Relaxed structures: P42/mnm IrO2(110) on P-6m2 MoP(10-10)

1 cell of IrO2(110) on 2 of MoP(10-10), with [001] along [0001]; the film is strained by +2.2% and +0.7% in the plane and −0.2% along its normal. The learned potential PET-MAD placed the film on the substrate, for up to three pairs of terminations. DFT then relaxed up to 6 Å on each side of the interface, with the rest of the substrate held and the rest of the film rigid, and the same atoms of each slab alone.

The interface (8 Ir, 10 Mo, 16 O and 10 P atoms), relaxed in r2SCAN+rVV10:
44
Lattice="3.18 0 0 0 6.4584 0 0 0 38.4" pbc="T T F"
Mo 3.179 3.227 6.562
Mo 3.179 6.456 6.562
P 1.589 1.611 7.265
P 1.589 4.84 7.265
Mo 3.179 1.614 9.17
Mo 3.179 4.843 9.17
P 1.587 0.001 10.095
P 1.587 3.23 10.095
Mo 0 0 11.961
Mo 0 3.229 11.961
P 1.59 1.615 12.894
P 1.59 4.844 12.894
Mo 0 1.615 14.753
Mo 0 4.844 14.761
P 1.59 0.006 15.679
P 1.59 3.224 15.679
Mo 0 0.093 17.492
Mo 0 3.139 17.492
P 1.59 4.845 18.403
P 1.59 1.616 18.788
O 1.59 4.846 20.029
Ir 1.59 1.618 21.091
O 0 0.371 21.185
O 0 2.865 21.185
Ir 0 4.847 21.276
O 1.59 4.848 22.458
O 1.59 1.618 23.17
Ir 0 1.619 24.366
O 0 3.608 24.384
Ir 1.59 4.847 24.389
O 0 6.087 24.386
O 1.59 1.62 25.572
O 1.59 4.844 26.321
O 0 0.373 27.541
Ir 1.59 1.616 27.537
O 3.179 2.856 27.54
Ir 0 4.844 27.533
O 1.59 4.835 28.726
O 1.589 1.623 29.48
Ir 1.59 4.856 30.637
Ir 0 1.626 30.725
O 0 3.625 30.765
O 0 6.085 30.769
O 1.589 1.629 31.863

The strained slab of P42/mnm IrO2(110) alone (8 Ir and 16 O atoms), relaxed in r2SCAN+rVV10:
24
Lattice="3.18 0 0 0 6.4584 0 0 0 25.6" pbc="T T F"
O 1.59 4.86 6.891
O 3.179 0.395 8.035
O 3.179 2.868 8.037
Ir 0 4.861 8.048
Ir 1.589 1.632 8.13
O 1.59 4.858 9.272
O 1.589 1.616 10.031
Ir 3.179 1.623 11.225
O 3.179 3.616 11.212
Ir 1.589 4.852 11.213
O 3.179 6.087 11.218
O 1.589 1.623 12.425
O 1.589 4.847 13.174
O 3.179 0.377 14.394
Ir 1.589 1.619 14.391
O 3.178 2.859 14.393
Ir 3.178 4.847 14.387
O 1.589 4.838 15.579
O 1.587 1.626 16.333
Ir 1.588 4.859 17.491
Ir 3.179 1.63 17.579
O 3.179 3.628 17.618
O 3.179 6.088 17.623
O 1.588 1.632 18.716
